Relaxed structures from a DFT study of a 5-layer stack of WS2 in AbA BaB AbA BaB AbA stacking; sites lettered from the bottom, anions in capitals

They can include metastable forms, forms that only their symmetry keeps from distorting, and reference structures, such as a clean host or a free molecule. Many lattices were held, and may come from another functional.

A free-standing sheet (10 S and 5 W atoms), relaxed in r2SCAN+rVV10:
15
Lattice="2.7482 -1.5867 0 2.7482 1.5867 0 0 0 43" pbc="T T F"
S 0 0 7.419
W 1.832 0 8.983
S 0 0 10.549
S 1.832 0 13.681
W 0 0 15.246
S 1.832 0 16.811
S 0 0 19.935
W 1.832 0 21.5
S 0 0 23.065
S 1.832 0 26.189
W 0 0 27.754
S 1.832 0 29.319
S 0 0 32.451
W 1.832 0 34.017
S 0 0 35.581

A free-standing sheet (10 S and 5 W atoms), relaxed in rev-vdW-DF2:
15
Lattice="2.7455 -1.5851 0 2.7455 1.5851 0 0 0 43" pbc="T T F"
S 0 0 7.491
W 1.83 0 9.069
S 0 0 10.649
S 1.83 0 13.705
W 0 0 15.285
S 1.83 0 16.865
S 0 0 19.92
W 1.83 0 21.5
S 0 0 23.08
S 1.83 0 26.135
W 0 0 27.715
S 1.83 0 29.295
S 0 0 32.351
W 1.83 0 33.931
S 0 0 35.509

A free-standing sheet (10 S and 5 W atoms), relaxed in optB86b-vdW:
15
Lattice="2.7439 -1.5842 0 2.7439 1.5842 0 0 0 43" pbc="T T F"
S 0 0 7.448
W 1.829 0 9.027
S 0 0 10.607
S 1.829 0 13.683
W 0 0 15.264
S 1.829 0 16.844
S 0 0 19.92
W 1.829 0 21.5
S 0 0 23.08
S 1.829 0 26.156
W 0 0 27.736
S 1.829 0 29.317
S 0 0 32.393
W 1.829 0 33.973
S 0 0 35.552

A free-standing sheet (10 S and 5 W atoms), relaxed in LDA:
15
Lattice="2.7114 -1.5654 0 2.7114 1.5654 0 0 0 43" pbc="T T F"
S 0 0 7.766
W 1.808 0 9.33
S 0 0 10.897
S 1.808 0 13.845
W 0 0 15.412
S 1.808 0 16.979
S 0 0 19.933
W 1.808 0 21.5
S 0 0 23.067
S 1.808 0 26.021
W 0 0 27.588
S 1.808 0 29.155
S 0 0 32.103
W 1.808 0 33.67
S 0 0 35.234
